Relaxed point defects in V2FeB2 (P4/mbm)

Each is one defect in a periodic cell, named by the atoms that it adds and removes. Nearby atoms may have rearranged, and its site needn't be the most stable one. Unless it was free, the lattice is the bulk crystal's, which may come from another functional.

Ni in place of one B atom (B31Fe16NiV32), relaxed in r2SCAN:
80
Lattice="5.56 5.56 -6.0644 5.56 -5.56 -6.0644 -5.56 -5.56 -6.0644" pbc="T T T"
Fe 5.56 -5.559 -16.677
V 3.768 -6.548 -15.162
V 4.568 -3.772 -15.163
B 3.408 -4.932 -13.651
Fe 2.782 -2.775 -13.655
Fe 2.779 -8.339 -13.64
B 2.16 -6.18 -13.638
B 6.177 -3.418 -13.633
Fe 8.339 -2.779 -13.649
B 4.922 -2.163 -13.633
V 0.947 -7.393 -12.187
V 3.823 -6.542 -12.163
V 1.798 -4.516 -12.163
V 4.577 -3.763 -12.128
V 0.986 -1.786 -12.128
V 6.552 -1.788 -12.127
V 3.769 -0.99 -12.132
V 9.328 -0.988 -12.128
B 0.633 -8.957 -10.613
B -0.617 -7.707 -10.613
Ni 2.105 -6.235 -10.613
Fe -0.094 -5.529 -10.613
B 3.483 -4.857 -10.613
B 0.621 -3.407 -10.613
B 6.189 -3.4 -10.613
Fe 2.778 -2.767 -10.613
Fe 8.339 -2.778 -10.613
B -0.626 -2.154 -10.613
B 4.94 -2.151 -10.613
B 2.153 -0.632 -10.613
B 7.718 -0.622 -10.613
Fe 5.562 -0.001 -10.613
B 3.411 0.605 -10.613
B 8.963 0.623 -10.613
V -1.797 -6.547 -9.097
V 3.823 -6.542 -9.063
V 1.798 -4.516 -9.063
V -0.997 -3.765 -9.095
V 4.577 -3.763 -9.097
V 0.986 -1.786 -9.097
V 6.552 -1.788 -9.099
V 3.769 -0.99 -9.093
V 1.793 0.983 -9.097
V 7.352 0.988 -9.097
V 4.575 1.783 -9.095
V 0.947 -7.393 -9.038
B -3.405 -6.185 -7.58
B 2.16 -6.18 -7.588
Fe 0.001 -5.561 -7.585
B -2.158 -4.938 -7.58
B 3.408 -4.932 -7.574
B 0.621 -3.399 -7.576
B 6.177 -3.418 -7.593
Fe 2.782 -2.775 -7.571
B -0.619 -2.159 -7.585
B 4.922 -2.163 -7.593
B 2.155 -0.625 -7.58
Fe 0.005 0.002 -7.59
Fe 5.561 -0.001 -7.576
B 3.402 0.622 -7.58
B 6.181 2.161 -7.585
B 4.941 3.401 -7.576
V -3.767 -4.577 -6.064
V 1.792 -4.572 -6.064
V -0.985 -3.777 -6.066
V 4.568 -3.772 -6.062
V 0.994 -1.794 -6.064
V 3.763 -0.987 -6.064
V 1.79 0.989 -6.068
V 4.563 1.795 -6.066
B 0.626 -3.406 -4.548
Fe -2.749 -2.874 -4.548
Fe 2.781 -2.78 -4.548
B -0.627 -2.159 -4.548
B 2.148 -0.627 -4.548
Fe 0.013 -0.002 -4.548
B 3.385 0.631 -4.548
V 0.994 -1.794 -3.032
V 1.79 0.989 -3.029
Fe 0.005 0.002 -1.506

Pt in place of one V atom (B32Fe16PtV31), relaxed in r2SCAN:
80
Lattice="5.56 5.56 -6.0644 5.56 -5.56 -6.0644 -5.56 -5.56 -6.0644" pbc="T T T"
V 3.776 -6.542 -15.17
V 4.571 -3.769 -15.153
B 2.165 -6.175 -13.687
B 3.398 -4.942 -13.635
B 6.183 -3.406 -13.635
Fe 2.776 -2.783 -13.633
Fe 8.341 -2.774 -13.647
B 4.934 -2.157 -13.635
Pt 0.994 -7.346 -12.129
V 3.756 -6.577 -12.129
V 1.763 -4.584 -12.129
V 4.564 -3.776 -12.129
V 0.992 -1.786 -12.129
V 6.552 -1.788 -12.129
V 3.771 -0.99 -12.129
V 9.336 -0.982 -12.129
B 0.607 -9.009 -10.573
B -0.669 -7.733 -10.573
B 2.165 -6.175 -10.57
Fe -0.025 -5.529 -10.564
B 3.398 -4.942 -10.622
B 0.626 -3.398 -10.614
B 6.183 -3.406 -10.623
Fe 2.776 -2.783 -10.624
Fe 8.341 -2.774 -10.611
B -0.621 -2.152 -10.612
B 4.934 -2.157 -10.623
B 2.155 -0.62 -10.618
B 7.72 -0.62 -10.62
Fe 0.004 -0.005 -10.612
Fe 5.566 0.001 -10.611
B 3.413 0.618 -10.614
B 8.969 0.629 -10.618
V 0.99 -7.35 -9.076
V -1.8 -6.55 -9.084
V 3.776 -6.542 -9.087
V 1.798 -4.564 -9.087
V -0.985 -3.765 -9.097
V 4.571 -3.769 -9.105
V 0.991 -1.789 -9.097
V 6.55 -1.79 -9.117
V 3.76 -0.99 -9.109
V 1.79 0.98 -9.084
V 7.358 0.996 -9.106
V 4.575 1.795 -9.097
B -3.405 -6.18 -7.575
B 2.16 -6.18 -7.573
Fe 0.006 -5.559 -7.582
B -2.147 -4.941 -7.579
B 3.409 -4.931 -7.575
B 0.628 -3.401 -7.581
B 6.167 -3.449 -7.62
Fe -2.75 -2.805 -7.629
Fe 2.775 -2.776 -7.581
B -0.618 -2.154 -7.579
B 4.891 -2.173 -7.62
B 2.16 -0.625 -7.575
Fe -0.003 -0.004 -7.569
Fe 5.535 0.03 -7.629
B 3.398 0.633 -7.579
B 6.186 2.162 -7.579
B 4.939 3.408 -7.581
V -3.749 -4.556 -6.064
V 1.798 -4.564 -6.064
V -0.977 -3.776 -6.064
V 4.577 -3.762 -6.064
V 0.994 -1.788 -6.064
V 3.784 -0.969 -6.064
V 1.79 0.991 -6.064
V 4.564 1.803 -6.064
B -0.618 -2.154 -4.55
B 2.16 -0.625 -4.554
Fe -0.003 -0.004 -4.56
B 0.628 -3.401 -4.548
Fe -2.75 -2.805 -4.5
Fe 2.775 -2.776 -4.548
B 3.398 0.633 -4.55
V 0.991 -1.789 -3.032
V 1.79 0.98 -3.045
Fe 0.004 -0.005 -1.517

Pt in place of one Fe atom (B32Fe15PtV32, net moment 2 μB), relaxed in r2SCAN:
80
Lattice="5.56 5.56 -6.0644 5.56 -5.56 -6.0644 -5.56 -5.56 -6.0644" pbc="T T T"
V 3.722 -6.576 -15.123
V 4.544 -3.722 -15.123
B 2.146 -6.182 -13.637
B 3.396 -4.936 -13.64
B 6.184 -3.396 -13.64
Fe 2.78 -2.78 -13.645
B 4.938 -2.146 -13.637
V 1.016 -1.838 -12.167
V 9.282 -1.016 -12.167
V 0.989 -7.346 -12.13
V 3.771 -6.549 -12.127
V 1.79 -4.573 -12.126
V 4.571 -3.771 -12.127
V 6.547 -1.79 -12.126
V 3.774 -0.989 -12.13
B 0.632 -8.945 -10.613
Fe 2.781 -8.333 -10.613
B -0.627 -7.714 -10.613
B 2.159 -6.184 -10.613
Fe 0 -5.56 -10.613
B 3.403 -4.936 -10.613
B 0.627 -3.406 -10.613
B 6.184 -3.403 -10.613
Fe 2.787 -2.781 -10.613
B -0.632 -2.175 -10.613
B 4.935 -2.159 -10.613
B 2.175 -0.632 -10.613
B 7.714 -0.627 -10.613
Pt 0 0 -10.613
Fe 5.56 0 -10.613
B 3.406 0.627 -10.613
B 8.945 0.632 -10.613
V 0.989 -7.346 -9.096
V -1.79 -6.547 -9.099
V 3.771 -6.549 -9.098
V 1.79 -4.573 -9.099
V -0.989 -3.774 -9.096
V 4.571 -3.771 -9.098
V 1.016 -1.838 -9.059
V 6.547 -1.79 -9.099
V 3.774 -0.989 -9.096
V 1.838 1.016 -9.059
V 7.346 0.989 -9.096
V 4.573 1.79 -9.099
B -3.396 -6.184 -7.585
B 2.146 -6.182 -7.589
Fe 0 -5.56 -7.58
B -2.146 -4.938 -7.589
B 3.396 -4.936 -7.585
B 0.622 -3.414 -7.572
B 6.184 -3.396 -7.585
Fe -2.78 -2.78 -7.58
Fe 2.78 -2.78 -7.58
B -0.624 -2.164 -7.576
B 4.938 -2.146 -7.589
B 2.164 -0.624 -7.576
Fe 0 0 -7.588
Fe 5.56 0 -7.58
B 3.414 0.622 -7.572
B 6.182 2.146 -7.589
Fe 2.78 2.78 -7.58
B 4.936 3.396 -7.585
V 1.786 -4.571 -6.065
V -3.722 -4.544 -6.102
V -0.987 -3.77 -6.062
V 4.544 -3.722 -6.102
V 0.989 -1.789 -6.063
V 3.77 -0.987 -6.062
V 1.789 0.989 -6.063
V 4.571 1.786 -6.065
B 0.625 -3.401 -4.548
Fe 2.773 -2.779 -4.548
B -0.624 -2.157 -4.548
B 2.157 -0.624 -4.548
Fe 0 0 -4.548
B 3.401 0.625 -4.548
Fe 2.779 2.773 -4.548
V 0.989 -1.789 -3.033
V 1.789 0.989 -3.033
Fe 0 0 -1.509

Pt in place of one B atom (B31Fe16PtV32), relaxed in r2SCAN:
80
Lattice="5.56 5.56 -6.0644 5.56 -5.56 -6.0644 -5.56 -5.56 -6.0644" pbc="T T T"
Fe 5.563 -5.554 -16.676
V 3.772 -6.545 -15.169
V 4.569 -3.772 -15.165
B 2.164 -6.177 -13.662
B 3.414 -4.928 -13.665
Fe 2.786 -2.765 -13.667
B 6.171 -3.437 -13.611
B 4.904 -2.171 -13.611
V 0.909 -7.432 -12.267
V 3.885 -6.538 -12.215
V 1.804 -4.457 -12.215
V 4.582 -3.76 -12.13
V 0.988 -1.779 -12.126
V 6.552 -1.789 -12.115
V 3.768 -0.988 -12.13
V 9.332 -0.985 -12.118
B 0.632 -8.961 -10.612
B -0.62 -7.709 -10.612
Pt 2.088 -6.253 -10.611
Fe -0.152 -5.5 -10.611
B 3.535 -4.806 -10.611
B 0.626 -3.392 -10.612
B 6.191 -3.402 -10.612
Fe 2.782 -2.752 -10.612
Fe 8.34 -2.776 -10.612
B -0.622 -2.149 -10.612
B 4.939 -2.15 -10.612
B 2.153 -0.633 -10.612
B 7.721 -0.62 -10.612
Fe 5.566 -0.001 -10.612
B 3.421 0.589 -10.611
B 8.965 0.624 -10.612
V -1.796 -6.543 -9.094
V -0.995 -3.762 -9.093
V 4.582 -3.759 -9.093
V 0.988 -1.779 -9.097
V 6.552 -1.789 -9.108
V 3.768 -0.988 -9.093
V 1.798 0.983 -9.094
V 7.356 0.991 -9.105
V 4.58 1.783 -9.093
V 0.909 -7.432 -8.956
V 3.885 -6.538 -9.008
V 1.804 -4.456 -9.008
B -3.402 -6.184 -7.579
B 2.164 -6.177 -7.562
Fe 0.002 -5.56 -7.573
B -2.154 -4.936 -7.579
B 3.414 -4.928 -7.559
B 0.62 -3.391 -7.564
B 6.171 -3.437 -7.612
Fe -2.778 -2.78 -7.586
Fe 2.786 -2.765 -7.556
B -0.609 -2.161 -7.595
B 4.904 -2.171 -7.612
B 2.158 -0.624 -7.579
Fe 0.016 0.005 -7.603
Fe 5.562 0 -7.586
B 3.406 0.624 -7.579
B 6.18 2.169 -7.595
Fe 2.782 2.78 -7.573
B 4.951 3.399 -7.564
V -3.762 -4.577 -6.065
V 1.796 -4.569 -6.054
V -0.98 -3.777 -6.065
V 4.569 -3.772 -6.058
V 1.003 -1.793 -6.062
V 3.764 -0.983 -6.065
V 1.793 0.986 -6.065
V 4.565 1.798 -6.065
B 0.633 -3.404 -4.547
Fe -2.719 -2.934 -4.547
Fe 2.788 -2.778 -4.547
B -0.611 -2.156 -4.547
B 2.149 -0.629 -4.547
Fe 0.03 0.001 -4.547
B 3.371 0.64 -4.547
V 1.003 -1.793 -3.033
V 1.793 0.986 -3.029
Fe 0.016 0.005 -1.491

Zr in place of one V atom (B32Fe16V31Zr), relaxed in r2SCAN:
80
Lattice="5.56 5.56 -6.0644 5.56 -5.56 -6.0644 -5.56 -5.56 -6.0644" pbc="T T T"
V 3.786 -6.543 -15.175
V 4.559 -3.781 -15.139
B 2.205 -6.135 -13.721
B 3.423 -4.917 -13.653
B 6.182 -3.406 -13.636
Fe 2.778 -2.772 -13.639
B 4.934 -2.158 -13.636
Zr 1.011 -7.329 -12.129
V 3.795 -6.528 -12.129
V 1.812 -4.545 -12.129
V 4.573 -3.767 -12.129
V 0.987 -1.788 -12.129
V 6.552 -1.788 -12.129
V 3.769 -0.986 -12.129
V 9.331 -0.992 -12.129
B 3.423 -4.917 -10.604
B 0.63 -3.397 -10.612
B 6.182 -3.406 -10.621
Fe 2.778 -2.772 -10.618
B -0.621 -2.158 -10.617
B 4.934 -2.158 -10.621
B 2.151 -0.624 -10.613
B 7.719 -0.621 -10.618
Fe -0.002 -0.01 -10.61
Fe 5.557 0.003 -10.616
B 3.398 0.623 -10.613
B 8.961 0.621 -10.613
B 0.587 -9.024 -10.549
B -0.684 -7.753 -10.549
B 2.205 -6.135 -10.537
Fe -0.014 -5.528 -10.541
V 0.99 -7.35 -9.068
V -1.801 -6.552 -9.085
V 3.786 -6.543 -9.083
V 1.797 -4.554 -9.083
V -0.988 -3.768 -9.097
V 4.559 -3.781 -9.118
V 0.99 -1.79 -9.097
V 6.55 -1.79 -9.125
V 3.759 -0.992 -9.108
V 1.788 0.979 -9.085
V 7.357 1.006 -9.11
V 4.572 1.792 -9.097
Fe -2.748 -2.794 -7.652
Fe 5.546 0.032 -7.652
B -3.409 -6.183 -7.58
B 2.159 -6.181 -7.575
Fe -0.003 -5.557 -7.577
B -2.162 -4.937 -7.58
B 3.401 -4.939 -7.58
B 6.147 -3.464 -7.644
B 0.622 -3.401 -7.576
Fe 2.77 -2.782 -7.584
B 4.876 -2.193 -7.644
B -0.617 -2.15 -7.581
B 2.156 -0.629 -7.58
Fe 0.008 -0.002 -7.575
B 3.403 0.618 -7.58
B 6.19 2.163 -7.581
Fe 2.783 2.777 -7.577
B 4.939 3.402 -7.576
V -3.777 -4.587 -6.064
V 1.788 -4.569 -6.064
V -1.003 -3.76 -6.064
V 4.553 -3.787 -6.064
V 0.992 -1.793 -6.064
V 3.753 -0.997 -6.064
V 1.794 0.989 -6.064
V 4.58 1.777 -6.064
B 0.622 -3.401 -4.553
Fe 0.008 -0.002 -4.554
Fe 2.783 2.777 -4.552
Fe -2.748 -2.794 -4.477
Fe 2.77 -2.782 -4.545
B -0.617 -2.15 -4.547
B 2.156 -0.629 -4.549
B 3.403 0.618 -4.549
V 0.99 -1.79 -3.032
V 1.788 0.979 -3.043
Fe -0.002 -0.01 -1.519

Zr in place of one Fe atom (B32Fe15V32Zr, net moment 2.5 μB), relaxed in r2SCAN:
80
Lattice="5.56 5.56 -6.0644 5.56 -5.56 -6.0644 -5.56 -5.56 -6.0644" pbc="T T T"
V 3.72 -6.582 -15.154
V 4.539 -3.715 -15.155
B 3.407 -4.938 -13.653
B 6.183 -3.402 -13.653
B 2.152 -6.175 -13.644
Fe 2.783 -2.778 -13.644
B 4.947 -2.147 -13.644
V 0.995 -7.321 -12.136
V 3.78 -6.545 -12.138
V 1.801 -4.573 -12.128
V 4.576 -3.775 -12.139
V 1.027 -1.842 -12.133
V 6.548 -1.796 -12.128
V 3.801 -0.99 -12.136
V 9.28 -1.022 -12.133
B 0.674 -8.849 -10.611
B -0.618 -7.671 -10.611
B 2.167 -6.175 -10.612
Fe 0.003 -5.558 -10.612
B 3.414 -4.936 -10.612
B 0.625 -3.445 -10.611
B 6.185 -3.409 -10.612
Fe 2.81 -2.803 -10.612
B -0.668 -2.268 -10.611
B 4.946 -2.162 -10.612
B 2.273 -0.669 -10.611
B 7.676 -0.62 -10.611
Zr 0.003 0.002 -10.611
Fe 5.563 0.002 -10.612
B 3.45 0.623 -10.611
B 8.853 0.673 -10.611
V 0.995 -7.321 -9.087
V -1.795 -6.543 -9.094
V 3.78 -6.545 -9.085
V 1.801 -4.573 -9.095
V -0.988 -3.796 -9.087
V 4.576 -3.775 -9.085
V 1.027 -1.842 -9.09
V 6.548 -1.796 -9.095
V 3.801 -0.99 -9.087
V 1.846 1.025 -9.09
V 7.326 0.993 -9.087
V 4.578 1.8 -9.095
B -3.401 -6.178 -7.57
B 2.152 -6.175 -7.579
Fe 0.003 -5.558 -7.579
B -2.146 -4.942 -7.579
B 3.407 -4.938 -7.57
B 0.619 -3.409 -7.58
B 6.183 -3.402 -7.57
Fe -2.777 -2.778 -7.579
Fe 2.783 -2.778 -7.579
B -0.617 -2.154 -7.589
B 4.947 -2.147 -7.579
B 2.159 -0.618 -7.589
Fe 0.003 0.002 -7.595
Fe 5.563 0.002 -7.579
B 3.414 0.618 -7.58
B 6.18 2.151 -7.579
Fe 2.783 2.782 -7.58
B 4.943 3.406 -7.57
V 1.766 -4.567 -6.072
V -3.714 -4.534 -6.068
V -0.982 -3.761 -6.064
V 4.539 -3.715 -6.068
V 0.99 -1.782 -6.074
V 3.765 -0.983 -6.064
V 1.787 0.989 -6.074
V 4.571 1.764 -6.072
B 0.62 -3.395 -4.547
Fe -2.752 -2.752 -4.547
Fe 2.757 -2.754 -4.547
B -0.619 -2.148 -4.547
B 2.153 -0.62 -4.547
Fe 0.003 0.002 -4.547
B 3.399 0.619 -4.547
Fe 2.759 2.755 -4.547
V 0.99 -1.781 -3.02
V 1.787 0.989 -3.02
Fe 0.003 0.002 -1.499

Zr in place of one B atom (B31Fe16V32Zr), relaxed in r2SCAN:
80
Lattice="5.56 5.56 -6.0644 5.56 -5.56 -6.0644 -5.56 -5.56 -6.0644" pbc="T T T"
Fe 5.566 -5.539 -16.676
V 3.778 -6.54 -15.167
V 4.574 -3.768 -15.171
B 3.419 -4.922 -13.666
B 2.173 -6.168 -13.629
B 6.153 -3.465 -13.577
Fe 2.779 -2.771 -13.65
B 4.876 -2.188 -13.577
V 0.874 -7.467 -12.384
V 3.883 -6.509 -12.191
V 1.833 -4.458 -12.19
V 4.586 -3.755 -12.116
V 0.989 -1.773 -12.124
V 6.556 -1.785 -12.106
V 3.765 -0.981 -12.125
V 9.338 -0.98 -12.12
B 0.678 -8.902 -10.612
B -0.56 -7.663 -10.612
Zr 1.912 -6.431 -10.611
Fe -0.207 -5.454 -10.612
B 3.518 -4.822 -10.612
B 0.63 -3.401 -10.612
B 6.196 -3.398 -10.611
Fe 8.345 -2.77 -10.612
Fe 2.786 -2.74 -10.612
B -0.617 -2.143 -10.612
B 4.943 -2.146 -10.611
B 2.148 -0.629 -10.612
B 7.728 -0.613 -10.612
Fe 5.572 0.003 -10.612
B 3.424 0.579 -10.611
B 8.97 0.629 -10.612
V -1.791 -6.549 -9.087
V -0.988 -3.756 -9.09
V 4.586 -3.755 -9.107
V 0.989 -1.773 -9.099
V 6.556 -1.785 -9.117
V 3.765 -0.981 -9.098
V 1.793 0.988 -9.087
V 7.361 0.997 -9.103
V 4.586 1.791 -9.09
V 3.883 -6.508 -9.032
V 1.833 -4.458 -9.033
V 0.873 -7.468 -8.838
B -3.403 -6.184 -7.579
B 2.173 -6.168 -7.594
Fe 0.005 -5.554 -7.561
B -2.153 -4.934 -7.579
B 3.419 -4.922 -7.557
B 6.153 -3.465 -7.646
B 0.628 -3.387 -7.569
Fe -2.772 -2.776 -7.597
Fe 2.779 -2.771 -7.573
B -0.606 -2.153 -7.59
B 4.876 -2.188 -7.646
B 2.157 -0.624 -7.579
Fe 0.01 -0.002 -7.585
Fe 5.565 0.006 -7.598
B 3.407 0.626 -7.579
B 6.188 2.173 -7.59
Fe 2.788 2.784 -7.561
B 4.954 3.407 -7.569
V -3.767 -4.572 -6.071
V 1.801 -4.563 -6.056
V -0.974 -3.769 -6.069
V 4.573 -3.768 -6.052
V 1.008 -1.792 -6.06
V 3.769 -0.989 -6.071
V 1.8 0.983 -6.06
V 4.572 1.805 -6.069
B 0.638 -3.398 -4.547
Fe -2.673 -2.988 -4.548
Fe 2.803 -2.775 -4.547
B -0.62 -2.152 -4.547
B 2.152 -0.634 -4.547
Fe 0.041 0.004 -4.547
B 3.361 0.642 -4.547
V 1.008 -1.792 -3.034
V 1.8 0.983 -3.034
Fe 0.01 -0.002 -1.509

Sb in place of one V atom (B32Fe16SbV31), relaxed in r2SCAN:
80
Lattice="5.56 5.56 -6.0644 5.56 -5.56 -6.0644 -5.56 -5.56 -6.0644" pbc="T T T"
V 3.788 -6.543 -15.179
V 4.566 -3.775 -15.14
B 2.209 -6.132 -13.752
B 3.422 -4.919 -13.652
B 6.184 -3.41 -13.628
Fe 2.778 -2.774 -13.632
B 4.931 -2.157 -13.628
Sb 1.034 -7.308 -12.128
V 3.785 -6.525 -12.127
V 1.816 -4.556 -12.127
V 4.571 -3.77 -12.128
V 0.992 -1.787 -12.127
V 6.554 -1.787 -12.128
V 3.766 -0.977 -12.128
V 9.342 -0.981 -12.128
Fe 0.002 -5.549 -10.57
B 3.422 -4.919 -10.603
B 0.63 -3.398 -10.609
B 6.184 -3.41 -10.627
Fe 2.778 -2.774 -10.623
B -0.618 -2.158 -10.616
B 4.931 -2.157 -10.627
B 2.152 -0.616 -10.615
B 7.726 -0.615 -10.624
Fe 0.003 -0.009 -10.609
Fe 5.56 0.008 -10.628
B 3.401 0.631 -10.614
B 8.969 0.628 -10.614
B 0.588 -9.041 -10.524
B -0.7 -7.753 -10.524
B 2.209 -6.133 -10.503
V 6.556 -1.785 -9.163
V -1.797 -6.546 -9.078
V 3.788 -6.543 -9.077
V 1.798 -4.554 -9.077
V -0.988 -3.769 -9.095
V 4.566 -3.775 -9.115
V 0.993 -1.789 -9.095
V 3.763 -0.986 -9.113
V 1.795 0.982 -9.077
V 7.358 1.006 -9.114
V 4.572 1.791 -9.095
V 0.996 -7.345 -9.029
B 6.148 -3.482 -7.667
B 4.86 -2.193 -7.667
B -3.408 -6.176 -7.576
B 2.166 -6.175 -7.567
Fe 0 -5.552 -7.563
B -2.159 -4.929 -7.576
B 3.409 -4.933 -7.577
B 0.623 -3.399 -7.575
Fe -2.768 -2.779 -7.621
Fe 2.772 -2.779 -7.582
B -0.616 -2.151 -7.582
B 2.165 -0.63 -7.576
Fe 0.007 -0.003 -7.568
Fe 5.563 0.011 -7.621
B 3.413 0.619 -7.576
B 6.191 2.162 -7.582
Fe 2.789 2.779 -7.563
B 4.943 3.402 -7.575
V -3.783 -4.562 -6.063
V 1.8 -4.559 -6.063
V -0.991 -3.759 -6.063
V 4.574 -3.767 -6.064
V 0.994 -1.79 -6.063
V 3.78 -1.004 -6.063
V 1.805 0.985 -6.063
V 4.582 1.788 -6.063
B 0.623 -3.399 -4.551
B 2.165 -0.63 -4.551
Fe 0.007 -0.003 -4.559
B 3.413 0.619 -4.55
Fe 2.789 2.779 -4.564
Fe -2.767 -2.779 -4.505
Fe 2.772 -2.779 -4.545
B -0.616 -2.151 -4.544
V 0.993 -1.789 -3.031
V 1.795 0.982 -3.049
Fe 0.003 -0.01 -1.517

Sb in place of one Fe atom (B32Fe15SbV32, net moment 2.6 μB), relaxed in r2SCAN:
80
Lattice="5.56 5.56 -6.0644 5.56 -5.56 -6.0644 -5.56 -5.56 -6.0644" pbc="T T T"
V 3.72 -6.578 -15.119
V 4.544 -3.715 -15.119
B 2.153 -6.179 -13.636
B 3.402 -4.934 -13.636
B 6.188 -3.397 -13.636
Fe 2.783 -2.778 -13.644
B 4.942 -2.148 -13.636
V 1.023 -1.841 -12.168
V 9.281 -1.017 -12.168
V 0.993 -7.334 -12.136
V 3.774 -6.548 -12.126
V 1.794 -4.569 -12.127
V 4.574 -3.769 -12.126
V 6.552 -1.789 -12.127
V 3.787 -0.988 -12.136
B 0.683 -8.852 -10.612
B -0.619 -7.701 -10.612
B 2.161 -6.178 -10.612
Fe 0.003 -5.558 -10.611
B 3.406 -4.933 -10.612
B 0.625 -3.415 -10.612
B 6.188 -3.401 -10.612
Fe 2.795 -2.793 -10.611
Fe 8.329 -2.79 -10.612
B -0.677 -2.265 -10.612
B 4.943 -2.157 -10.612
B 2.269 -0.678 -10.612
B 7.706 -0.62 -10.612
Sb 0.003 0.002 -10.611
Fe 5.563 0.002 -10.611
B 3.42 0.624 -10.612
B 8.857 0.682 -10.611
V 0.993 -7.334 -9.087
V -1.788 -6.547 -9.096
V 3.774 -6.548 -9.097
V 1.794 -4.57 -9.096
V -0.986 -3.782 -9.088
V 4.574 -3.769 -9.097
V 1.023 -1.841 -9.055
V 6.552 -1.789 -9.096
V 3.787 -0.988 -9.087
V 1.846 1.021 -9.055
V 7.339 0.991 -9.087
V 4.574 1.793 -9.096
B -3.396 -6.183 -7.587
B 2.153 -6.179 -7.587
Fe 0.003 -5.558 -7.579
B -2.146 -4.938 -7.587
B 3.402 -4.934 -7.587
B 0.624 -3.409 -7.572
B 6.188 -3.397 -7.587
Fe -2.777 -2.778 -7.58
Fe 2.783 -2.778 -7.579
B -0.621 -2.16 -7.572
B 4.943 -2.148 -7.587
B 2.164 -0.623 -7.572
Fe 0.003 0.002 -7.582
Fe 5.563 0.002 -7.579
B 3.414 0.622 -7.572
B 6.184 2.151 -7.587
Fe 2.783 2.782 -7.579
B 4.939 3.4 -7.587
V 1.779 -4.569 -6.071
V -3.714 -4.539 -6.104
V -0.986 -3.767 -6.063
V 4.544 -3.715 -6.103
V 0.992 -1.788 -6.062
V 3.772 -0.987 -6.063
V 1.792 0.991 -6.062
V 4.573 1.778 -6.071
B 0.623 -3.4 -4.547
Fe -2.762 -2.766 -4.547
Fe 2.771 -2.764 -4.547
B -0.622 -2.155 -4.547
B 2.16 -0.623 -4.547
Fe 0.003 0.002 -4.547
B 3.405 0.622 -4.547
V 0.992 -1.788 -3.033
V 1.792 0.991 -3.033
Fe 0.003 0.002 -1.513

Sb in place of one B atom (B31Fe16SbV32), relaxed in r2SCAN:
80
Lattice="5.56 5.56 -6.0644 5.56 -5.56 -6.0644 -5.56 -5.56 -6.0644" pbc="T T T"
Fe 5.562 -5.555 -16.676
V 3.774 -6.549 -15.176
V 4.568 -3.773 -15.172
B 2.166 -6.175 -13.673
B 3.416 -4.926 -13.681
Fe 2.783 -2.763 -13.673
B 6.167 -3.444 -13.607
B 4.897 -2.174 -13.607
V 0.896 -7.446 -12.313
V 3.899 -6.538 -12.247
V 1.804 -4.442 -12.247
V 4.589 -3.752 -12.145
V 0.994 -1.783 -12.124
V 6.55 -1.791 -12.113
V 3.765 -0.989 -12.127
V 9.334 -0.989 -12.111
B 0.626 -8.97 -10.612
B -0.628 -7.716 -10.612
Sb 2.081 -6.261 -10.611
Fe -0.16 -5.505 -10.612
B 3.582 -4.759 -10.611
B 0.63 -3.401 -10.612
B 6.192 -3.401 -10.612
Fe 8.34 -2.778 -10.612
Fe 2.787 -2.749 -10.612
B -0.616 -2.154 -10.612
B 4.94 -2.149 -10.612
B 2.154 -0.632 -10.612
B 7.72 -0.621 -10.612
Fe 5.563 -0.001 -10.612
B 3.419 0.589 -10.612
B 8.963 0.622 -10.612
V -1.797 -6.547 -9.091
V -0.989 -3.767 -9.094
V 4.589 -3.752 -9.078
V 0.994 -1.783 -9.099
V 6.55 -1.791 -9.11
V 3.765 -0.988 -9.096
V 1.795 0.982 -9.091
V 7.352 0.993 -9.112
V 4.574 1.79 -9.094
V 3.899 -6.538 -8.976
V 1.804 -4.442 -8.976
V 0.896 -7.446 -8.91
B -3.403 -6.185 -7.579
B 2.166 -6.175 -7.55
Fe -0.002 -5.557 -7.56
B -2.154 -4.935 -7.579
B 0.621 -3.388 -7.557
B 6.167 -3.444 -7.616
Fe -2.776 -2.783 -7.599
B -0.606 -2.16 -7.602
B 4.897 -2.174 -7.616
B 2.157 -0.625 -7.579
Fe 0.018 0.002 -7.609
Fe 5.558 0.003 -7.599
B 3.406 0.625 -7.579
B 6.181 2.172 -7.602
Fe 2.784 2.777 -7.56
B 4.954 3.4 -7.557
B 3.416 -4.926 -7.542
Fe 2.783 -2.763 -7.55
V -3.765 -4.578 -6.068
V -0.985 -3.77 -6.065
V 4.568 -3.773 -6.051
V 0.998 -1.787 -6.059
V 3.763 -0.987 -6.068
V 1.793 0.984 -6.062
V 4.571 1.793 -6.065
V 1.792 -4.567 -6.047
B 0.628 -3.397 -4.547
Fe -2.724 -2.941 -4.547
Fe 2.786 -2.779 -4.547
B -0.62 -2.152 -4.547
B 2.149 -0.627 -4.547
Fe 0.032 0.006 -4.547
B 3.37 0.638 -4.547
V 0.999 -1.787 -3.035
V 1.793 0.984 -3.032
Fe 0.018 0.002 -1.485
